Relaxed structures: amorphous H42B25N25C8 at 2.007 g/cm³

A learned potential made each cell by melting and quenching, and DFT then relaxed it at 0 K.

A cell of the glass, at a fixed density (B36C11H60N36), relaxed in r2SCAN+rVV10:
143
Lattice="9.6497 0 0 0 9.6497 0 0 0 9.6497" pbc="T T T"
B 8.538 8.786 0.106
H 6.619 2.087 0.222
B 0.784 5.01 0.238
C 0.893 1.815 0.301
B 5.624 4.326 0.314
B 3.244 4.575 0.307
H 2.699 7.443 0.3
N 8.218 7.381 0.297
C 4.427 1.384 0.399
B 8.054 4.443 0.42
B 5.365 0.11 0.47
H 7.919 0.98 0.619
H 1.72 2.441 0.645
C 1.897 8.129 0.583
H 8.501 3.362 0.748
H 1.033 7.502 0.822
H 5.821 6.98 1.049
H 4.138 7.405 1.085
C 8.5 0.22 1.177
H 4.08 1.808 1.337
B 9.644 1.236 1.426
B 7.827 6.762 1.523
H 3.104 9.64 1.466
C 5.083 7.598 1.594
H 0.317 3.677 1.69
N 0.679 4.643 1.699
N 7.886 5.293 1.668
C 2.267 9.022 1.75
N 5.409 8.994 1.666
N 5.599 4.253 1.783
N 3.183 4.425 1.761
H 1.44 0.075 1.862
H 7.91 0.014 2.065
H 0.012 6.671 2.081
H 6.288 1.507 2.167
B 1.979 4.74 2.425
B 9.24 5.558 2.365
B 6.845 4.559 2.536
B 4.404 4.324 2.553
N 9.601 1.75 2.728
H 8.152 2.982 2.65
N 7.421 7.33 2.774
H 7.246 8.334 2.824
H 9.6 8.813 2.831
H 2.435 7.271 2.874
H 5.036 2.075 2.972
H 4.23 6.395 3.001
N 4.918 7.134 2.981
H 3.552 1.062 3.123
H 1.877 1.388 3.145
N 5.838 1.461 3.085
H 0.512 2.503 3.101
C 2.545 8.338 3.086
B 5.372 9.519 3.169
N 7.56 3.464 3.339
H 6.411 5.38 3.413
H 2.98 2.669 3.621
B 6.242 6.707 3.578
C 2.789 1.6 3.673
N 1.93 5.289 3.714
B 9.032 0.875 3.751
B 4.043 8.415 3.78
N 0.021 9.138 3.795
H 6.343 9.109 3.788
N 9.033 5.56 3.878
N 4.288 4.474 4.041
B 6.84 2.264 4.1
B 0.748 6.006 4.197
B 8.1 6.883 4.218
B 1.478 8.599 4.253
B 8.559 4.127 4.384
N 7.942 1.24 4.533
H 9.553 3.435 4.5
B 3.129 5.214 4.519
B 9.072 8.112 4.804
N 6.767 6.687 4.937
N 0.877 7.251 4.933
B 2.765 1.06 5.148
N 5.997 2.866 5.195
B 5.024 3.891 5.199
N 3.815 7.832 5.176
H 3.984 0.698 5.296
H 7.999 4.247 5.434
H 2.267 3.083 5.531
H 6.588 7.543 5.46
N 1.958 9.438 5.466
H 1.001 4.49 5.625
H 3.038 5.536 5.63
H 4.639 7.414 5.583
B 7.896 0.529 5.804
N 8.665 8.95 5.99
H 5.414 9.488 6.019
H 1.117 9.598 6.028
N 2.526 2.305 6.14
B 1.209 6.625 6.246
B 2.882 8.377 6.22
B 4.539 0.469 6.506
B 6.171 2.215 6.537
H 9.317 4.96 6.528
C 0.737 5.13 6.462
H 0.44 2.275 6.553
N 4.353 4.096 6.61
N 7.138 1.121 6.819
B 3.886 2.744 6.781
H 8.183 6.389 6.752
H 5.922 6.47 6.876
N 2.023 7.408 7.033
N 4.807 1.778 7.08
C 1.395 2.145 7.073
H 6.473 3.346 7.252
H 1.204 4.634 7.294
B 8.656 8.381 7.287
N 3.613 9.233 7.299
H 1.422 1.154 7.511
H 4.337 6.935 7.478
N 8.407 6.99 7.534
H 8.312 3.429 7.719
C 5.213 6.322 7.684
B 4.67 4.87 7.758
H 2.973 0.082 7.914
H 1.479 2.869 7.874
H 4.245 8.725 7.921
H 2.272 7.198 7.985
B 6.767 0.826 8.214
H 9.108 0.507 8.29
B 7.226 3.273 8.277
H 9.162 4.616 8.319
H 2.137 5.311 8.347
N 8.931 9.174 8.444
H 5.648 6.632 8.632
H 6.328 8.441 8.711
B 8.539 6.518 8.849
N 6.018 9.392 8.865
N 7.072 1.969 8.978
H 0.262 2.368 9.25
N 4.399 4.417 9.187
N 9.157 5.178 9.183
N 6.848 4.371 9.251
N 2.029 5.022 9.308
H 1.618 8.697 9.341
H 1.345 0.995 9.398
H 4.718 2.17 9.372
H 3.517 0.978 9.584

A cell of the glass, at a fixed density (B35C12H60N35), relaxed in r2SCAN+rVV10:
142
Lattice="9.6116 0 0 0 9.6116 0 0 0 9.6116" pbc="T T T"
N 1.792 7.632 0.205
C 6.864 9.435 0.161
H 3.304 5.951 0.333
H 8.522 3.32 0.449
B 4.384 4.066 0.371
H 6.325 8.541 0.447
H 3.012 2.581 0.486
B 8.589 7.091 0.509
H 1.336 2.232 0.644
N 7.42 6.302 0.693
H 0.022 1.109 0.77
H 1.244 4.491 0.798
H 7.853 1.532 0.909
H 5.086 7.159 1.01
B 0.973 8.519 1.032
C 0.44 1.998 1.222
C 7.322 0.685 1.309
C 9.17 3.212 1.318
H 4.511 0.127 1.447
N 9.245 7.939 1.394
C 0.415 4.419 1.508
H 9.455 5.335 1.481
H 7.038 6.333 1.624
H 2.811 8.789 1.704
H 8.07 0.133 1.885
N 4.463 3.782 1.863
H 1.925 0.529 2.004
H 8.465 3.132 2.14
C 4.854 7.222 2.066
N 1.949 9.134 2.131
H 0.788 1.761 2.222
H 3.778 7.306 2.156
B 6.221 1.183 2.263
H 8.843 8.057 2.305
C 5.025 0.165 2.421
H 1.244 6.374 2.355
H 6.637 8.316 2.446
H 0.878 4.357 2.483
H 5.115 6.255 2.497
H 3.302 1.826 2.583
B 3.23 3.83 2.684
C 5.585 8.366 2.726
N 6.359 2.404 3.027
B 5.36 3.47 2.965
H 7.505 4.829 3.031
H 8.513 6.258 2.976
N 2.759 2.494 3.121
H 4.282 0.414 3.183
H 9.027 1.614 3.247
B 2.082 6.276 3.168
N 2.883 5.103 3.298
C 7.726 5.768 3.542
H 6.823 6.379 3.536
H 9.224 9.332 3.536
B 2.038 8.831 3.583
H 5.576 8.233 3.801
H 0.108 4.07 3.992
N 2.32 7.475 3.979
N 8.7 2.043 4.097
B 2.067 1.866 4.237
B 7.306 2.363 4.16
N 5.092 4.19 4.186
H 9.532 7.697 4.18
B 3.973 5.119 4.282
H 7.904 8.416 4.281
C 8.972 8.616 4.308
N 1.968 0.412 4.386
H 4.551 1.746 4.832
B 0.041 2.893 4.814
C 8.184 5.543 4.956
B 3.294 7.283 5.033
B 9.47 4.678 5.065
N 1.424 2.671 5.265
N 3.83 6.005 5.349
H 9.251 9.071 5.251
H 3.623 9.318 5.263
H 1.735 0.227 5.363
H 5.892 0.612 5.4
H 8.361 6.507 5.43
N 6.802 2.719 5.453
H 3.521 2.804 5.484
B 5.511 3.512 5.455
H 7.367 5.07 5.493
N 4.415 2.35 5.646
N 3.933 8.418 5.586
H 9.011 3.528 5.718
N 6.212 9.335 5.739
N 1.06 5.005 5.792
B 5.301 8.261 5.9
B 1.816 3.829 6.151
H 0.561 7.153 6.263
N 5.774 7.014 6.38
B 4.76 5.919 6.509
B 7.368 9.347 6.534
B 1.185 6.176 6.556
B 7.333 2.194 6.659
N 5.391 4.456 6.688
H 2.002 0.744 6.779
H 3.902 0.576 6.897
N 8.027 0.942 6.883
B 4.398 1.746 7.039
B 6.954 6.985 7.082
N 7.816 8.12 7.139
H 4.635 3.973 7.201
N 2.636 3.842 7.344
H 5.478 1.481 7.499
H 4.166 6.069 7.544
B 2.804 1.04 7.589
B 9.251 0.863 7.663
B 6.506 4.476 7.673
N 7.372 3.181 7.821
N 1.886 6.164 7.788
B 3.26 2.592 7.949
N 7.274 5.757 7.863
H 3.523 7.873 7.936
B 9 8.139 7.909
N 0.102 2.155 8.028
B 8.869 3.254 8.068
N 0.258 9.233 8.062
H 1.109 2.274 8.177
B 2.769 5.063 8.167
N 9.37 4.521 8.328
B 8.665 5.69 8.266
H 4.782 9.082 8.252
H 0.746 4.565 8.518
C 3.873 8.624 8.63
N 9.288 6.921 8.734
N 2.819 0.059 8.775
B 1.239 6.896 8.827
H 6.238 0.378 9.077
B 6.529 3.086 9.092
H 5.493 6.528 9.074
B 1.392 9.055 9.119
H 7.73 9.125 9.213
N 5.901 4.321 9.324
B 6.445 5.84 9.285
N 3.759 2.713 9.412
N 3.37 5.048 9.486
H 3.078 0.59 9.606
H 4.43 1.972 9.596
H 6.227 2.076 9.58
H 4.06 8.154 9.582

A cell of the glass, at a fixed density (B36C11H60N36), relaxed in r2SCAN+rVV10:
143
Lattice="9.6497 0 0 0 9.6497 0 0 0 9.6497" pbc="T T T"
H 0.003 0.183 0.022
B 6.416 3.353 0.044
B 6.071 5.051 0.018
B 1.789 3.665 0.135
N 7.775 8.124 0.066
H 5.373 6.956 0.206
N 5.686 2.227 0.344
B 8.906 2.969 0.263
B 9.16 7.916 0.44
N 0.413 8.997 0.431
B 8.614 5.449 0.534
H 4.764 8.727 0.472
H 7.478 5.829 0.667
B 3.897 5.81 0.818
H 8.653 1.925 0.874
N 5.359 6.142 0.854
H 0.872 6.388 0.865
C 5.627 9.28 0.864
C 4.376 2.437 0.96
N 9.539 6.596 1.087
B 6.806 8.307 1.108
H 0.7 1.7 1.298
N 8.714 4.109 1.274
H 3.23 0.763 1.5
H 4.466 3.378 1.479
H 3.198 8.235 1.45
B 1.35 9.358 1.484
H 7.757 3.933 1.587
B 2.169 4.376 1.585
N 1.264 1.055 1.832
H 7.764 0.181 1.909
C 3.995 1.347 1.984
N 3.442 5.046 1.971
B 5.108 0.291 2.141
H 9.431 6.591 2.111
C 2.358 8.352 2.139
H 6.128 4.512 2.268
B 5.65 6.494 2.34
H 2 7.339 2.302
H 1.81 1.501 2.544
N 6.82 7.552 2.456
H 9.325 0.321 2.661
H 7.154 2.175 2.664
B 9.328 4.096 2.701
H 7.654 6.998 2.708
C 8.272 0.378 2.849
N 1.185 4.518 2.761
H 4.686 7.059 2.817
N 5.83 5.118 3.042
H 1.304 5.483 3.091
H 2.762 8.707 3.088
B 4.293 4.866 3.222
H 0.225 8.05 3.297
C 7.878 1.742 3.361
B 3.696 1.887 3.399
N 5.572 9.581 3.439
N 8.482 5.144 3.474
B 9.12 2.663 3.554
H 1.578 3.994 3.553
B 6.335 8.396 3.644
H 8.059 9.257 3.573
H 5.751 2.761 3.713
N 4.991 2.237 4.147
B 7.142 4.77 4.125
H 6.992 3.585 4.241
H 9.059 5.608 4.173
H 7.398 1.634 4.336
H 1.5 0.017 4.419
C 0.268 7.921 4.378
B 5.472 0.866 4.524
N 2.808 2.193 4.455
N 3.888 4.461 4.532
H 0.947 7.098 4.593
H 8.927 7.624 4.698
H 9.495 0.281 4.804
N 0.237 2.522 4.774
H 2.963 4.805 4.795
H 3.711 8.016 4.984
N 6.636 8.063 4.967
C 0.67 9.248 4.994
B 4.028 3.008 5.076
B 1.61 2.54 5.188
H 7.015 7.118 5.151
H 1.309 5.078 5.374
N 7.129 5.436 5.48
H 2.36 7.058 5.536
N 5.779 0.57 5.861
H 6.222 5.563 5.91
C 3.176 7.69 5.886
B 9.111 2.777 6.001
B 6.405 8.934 6.088
B 8.368 5.398 6.244
H 8.498 0.867 6.373
N 1.804 3.127 6.501
N 9.189 4.166 6.54
B 1.172 4.498 6.46
H 5.087 7.008 6.497
C 1.048 9.335 6.473
H 3.277 0.296 6.618
N 4.292 2.702 6.614
H 3.881 5.77 6.621
N 8.43 1.809 6.738
H 8.587 7.417 6.71
H 0.931 0.731 6.769
N 9.019 6.512 6.798
C 4.05 6.837 6.804
B 2.547 8.874 6.763
B 5.287 1.454 6.989
H 4.772 3.531 6.974
H 0.322 8.801 7.095
H 6.341 2.227 7.342
N 6.952 8.426 7.346
H 6.971 7.412 7.384
B 2.874 2.822 7.452
H 9.253 4.089 7.568
H 6.274 4.684 7.585
N 1.47 5.45 7.591
B 0.528 6.472 7.67
B 7.515 1.951 7.882
H 5.534 6.148 7.929
B 3.533 0.336 8.109
N 4.942 0.654 8.159
H 0.622 2.626 8.341
N 6.076 5.375 8.291
N 2.92 8.612 8.288
H 7.867 4 8.405
B 3.805 7.302 8.353
N 2.726 1.554 8.497
H 0.623 7.336 8.476
H 1.733 1.366 8.637
N 2.997 3.818 8.633
B 2.47 5.193 8.628
B 7.384 8.969 8.554
N 7.34 0.752 8.8
H 4.891 7.674 8.759
N 7.677 3.116 8.864
H 2.097 8.578 8.884
H 8.85 5.372 9.02
N 0.536 3.091 9.236
N 3.193 6.255 9.329
B 5.785 0.807 9.371
H 7.883 0.995 9.641
B 3.21 2.635 9.566

A cell of the glass, at a fixed density (B36C11H60N36), relaxed in r2SCAN+rVV10:
143
Lattice="9.6497 0 0 0 9.6497 0 0 0 9.6497" pbc="T T T"
B 5.11 2.068 0.01
N 7.136 4.336 0.005
N 6.598 9.477 0.132
H 0.258 4.697 0.191
B 7.754 5.731 0.232
H 8.955 2.49 0.329
N 6.627 6.796 0.284
N 2.487 7.06 0.299
H 9.371 8.694 0.264
H 0.907 1.793 0.426
C 3.675 2.516 0.389
C 0.964 3.924 0.436
H 3.761 5.143 0.379
B 7.336 8.192 0.437
H 1.693 6.53 0.667
H 4.911 8.544 0.747
N 6.297 2.189 0.754
C 0.281 2.618 0.781
H 3.571 3.449 0.919
B 6.87 0.946 1.01
H 3.26 1.693 0.988
B 6.638 3.554 1.274
H 1.55 4.322 1.267
B 5.506 6.667 1.342
N 4.673 7.788 1.366
H 0.454 0.667 1.455
N 8.529 5.787 1.489
H 9.311 6.42 1.47
H 7.712 8.172 1.596
B 3.231 7.633 1.66
H 0.07 2.527 1.838
H 4.708 0.916 1.902
N 0.193 9.489 1.966
H 1.816 2.683 2.087
B 5.52 4.211 2.236
N 2.611 8.974 2.162
N 7.555 0.761 2.258
N 7.686 3.695 2.348
H 3.077 4.412 2.325
N 5.235 5.614 2.288
B 1.234 8.628 2.367
B 8.556 4.796 2.491
B 8.617 9.571 2.622
N 3.014 6.616 2.769
N 4.713 0.635 2.875
B 3.42 3.426 2.893
N 0.771 7.386 2.901
H 5.453 9.584 2.937
N 2.294 2.494 2.957
H 9.431 7.201 3.007
N 4.782 3.243 3.087
B 4.073 5.779 3.148
H 7.534 3.138 3.17
B 1.71 6.367 3.231
H 6.765 7.819 3.203
B 3.425 9.53 3.195
H 0.257 1.781 3.404
B 7.415 1.035 3.633
B 9.633 4.611 3.744
H 5.115 7.528 3.735
B 1.342 1.987 3.818
B 5.114 1.977 3.807
N 1.279 5.148 3.918
C 6.152 7.507 4.05
N 8.453 9.531 4.136
H 4.042 5.252 4.207
H 6.422 6.472 4.284
N 6.527 1.734 4.402
H 8.467 2.877 4.574
N 3.291 9.438 4.617
H 4.359 1.939 4.751
C 9.139 3.667 4.897
H 3.98 0.441 5.001
B 9.398 8.855 5.047
H 8.412 6.844 5.053
B 2.029 0.16 5.165
N 1.652 1.589 5.171
N 6.302 8.402 5.171
B 1.803 5.046 5.27
B 7.586 8.969 5.321
H 0.317 3.189 5.388
H 3.723 7.276 5.402
H 5.432 4.16 5.477
H 7.58 5.089 5.507
N 1.034 8.858 5.519
H 4.933 6.06 5.71
C 8.738 7.581 5.787
B 6.512 1.567 5.878
C 8.447 4.587 5.931
B 2.383 2.45 6.012
N 2.465 3.918 5.985
N 1.524 6.223 6.034
C 4.478 6.957 6.118
H 5.455 1.113 6.213
B 0.737 7.504 6.18
N 7.615 0.482 6.332
H 9.173 5.303 6.277
B 5.516 8.075 6.314
H 8.539 0.904 6.404
B 5.719 4.011 6.629
H 8.151 7.42 6.692
H 0.158 1.976 6.82
N 6.774 2.844 6.785
B 8.147 3.38 6.79
H 4.004 6.693 7.043
N 2.972 1.686 7.126
H 6.154 5.017 7.15
B 3.173 4.347 7.181
H 7.374 0.118 7.252
H 1.303 0.424 7.299
H 3.391 8.628 7.345
B 1.757 6.206 7.411
N 4.449 3.58 7.497
B 4.229 2.04 7.584
C 9.242 2.565 7.551
N 5.76 8.562 7.647
H 6.63 2.407 7.705
C 2.204 0.668 7.856
N 0.965 7.379 7.896
H 0.365 3.178 8.014
N 2.686 5.358 8.041
H 9.01 5.168 8.189
H 5.224 7.894 8.215
C 2.928 9.058 8.229
H 8.856 1.863 8.29
N 5.159 1.307 8.436
H 4.659 3.874 8.456
B 9.337 7.144 8.545
B 5.847 0.047 8.56
N 8.632 5.981 8.649
H 8.593 9.074 8.577
H 1.844 1.133 8.777
H 4.39 6.549 8.812
H 6.419 4.446 8.939
H 3.703 9.307 8.945
H 6.144 6.746 9.034
B 1.905 8.141 8.974
H 3.003 2.571 9.191
H 1.64 3.823 9.25
H 7.852 3.754 9.216
N 8.678 8.306 9.243
B 3.404 5.983 9.253
H 1.237 8.895 9.619

A cell of the glass, at a fixed density (B35C12H60N35), relaxed in r2SCAN+rVV10:
142
Lattice="9.6116 0 0 0 9.6116 0 0 0 9.6116" pbc="T T T"
B 9.019 2.573 0.137
N 8.147 1.433 0.369
H 6.43 3.524 0.433
B 6.372 8.734 0.366
H 1.248 0.09 0.627
B 4.638 2.138 0.64
H 2.85 3.496 0.658
H 0.484 4.978 0.654
N 5.342 7.854 0.771
N 7.842 8.605 0.759
C 7.667 6.039 0.863
N 0.548 2.768 1.027
N 0.432 7.467 0.955
H 8.106 5.066 1.11
N 4.395 5.593 1.173
B 8.314 0.325 1.314
N 1.747 0.621 1.326
N 3.598 3.236 1.301
B 8.547 7.281 1.345
H 2.61 7.759 1.422
H 4.784 0.142 1.459
H 6.793 6.087 1.501
H 0.499 3.633 1.555
B 4.91 6.869 1.732
B 1.589 7.2 1.747
C 5.009 1.138 1.817
B 1.275 1.843 1.817
B 4.274 4.408 1.903
H 2.225 0 1.955
H 6.086 1.21 1.972
H 3.154 2.724 2.065
H 8.465 2.77 2.194
H 6.35 3.24 2.277
H 6.337 9.16 2.484
H 1.204 4.894 2.612
N 8.705 0.271 2.679
B 1.847 5.916 2.817
H 1.615 2.215 2.907
H 6.204 5.315 2.86
N 8.529 7.333 2.911
H 4.6 4.276 3.025
H 3.282 1.31 3.079
N 4.912 6.984 3.15
H 9.524 7.247 3.136
C 4.366 1.244 3.155
N 8.339 2.763 3.193
H 1.149 8.568 3.234
B 6.94 3.386 3.314
C 8.164 8.704 3.414
N 6.888 5.001 3.529
C 6.688 8.92 3.469
B 8.745 1.44 3.621
H 2.877 8.442 3.61
H 4.46 0.279 3.682
H 9.259 4.571 3.904
N 2.737 5.83 3.923
B 7.905 6.177 3.87
H 6.557 0.235 4.038
B 4.103 6.137 3.988
C 1.913 8.786 3.99
H 1.922 0.262 4.052
B 5.86 7.752 4.061
B 4.811 2.22 4.267
H 8.573 8.685 4.417
N 6.061 2.842 4.468
N 9.019 5.374 4.503
H 3.115 3.326 4.566
H 0.216 5.973 4.686
N 6.929 6.819 4.844
B 6.355 5.42 4.919
N 9.092 1.142 4.976
H 2.881 1.763 5.223
C 3.625 2.553 5.155
B 2.015 5.58 5.223
N 4.838 5.64 5.229
H 9.097 0.196 5.316
N 5.204 8.149 5.425
B 1.556 8.18 5.378
H 4.325 4.852 5.633
B 6.666 3.122 5.715
N 1.299 6.809 5.682
H 3.406 9.435 5.75
B 8.62 2.155 5.881
N 9.326 3.348 5.909
N 1.909 4.448 5.917
N 7.096 4.551 5.942
B 8.716 4.687 5.908
B 4.54 9.349 5.995
H 3.788 2.972 6.14
B 6.555 7.66 6.062
B 4.826 6.896 6.16
H 1.594 0.447 6.252
B 1.132 3.389 6.295
N 7.261 2.062 6.496
N 1.416 9.092 6.459
B 6.595 0.797 6.633
B 7.34 8.946 6.787
N 5.157 0.681 6.851
H 6.879 4.876 6.878
B 0.6 6.497 6.919
H 3.961 7 6.926
H 5.955 6.807 6.956
N 9.235 5.478 7.084
H 2.431 1.756 7.175
C 1.52 2.307 7.389
H 5.124 2.772 7.434
H 3.859 4.814 7.4
H 0.715 1.591 7.564
N 8.442 8.938 7.613
H 8.994 8.12 7.801
B 1.396 8.671 7.791
H 8.878 0.189 7.921
H 6.08 4.15 7.882
H 8.059 3.121 8.033
H 2.87 6.639 8.024
N 0.939 7.342 8.047
C 5.311 3.491 8.231
B 4.781 0.323 8.341
B 9.397 4.726 8.33
H 4.153 8.891 8.335
H 3.46 2 8.45
H 1.636 2.804 8.355
C 4.071 4.367 8.372
H 7.573 6.826 8.42
H 3.154 3.779 8.485
H 7.326 5.106 8.595
N 8.75 3.483 8.685
H 1.655 9.414 8.669
N 3.3 6.657 8.926
H 6.065 6.212 9.034
N 6.111 0.209 9.098
N 3.866 1.367 9.126
C 7.14 6.06 9.058
N 0.588 5.343 9.339
B 0.712 6.753 9.322
B 6.773 1.465 9.378
B 3.967 5.543 9.388
H 8.199 8.647 9.394
C 5.879 2.786 9.457
H 2.982 7.422 9.497
H 3.07 0.893 9.563
H 4.71 7.846 9.58
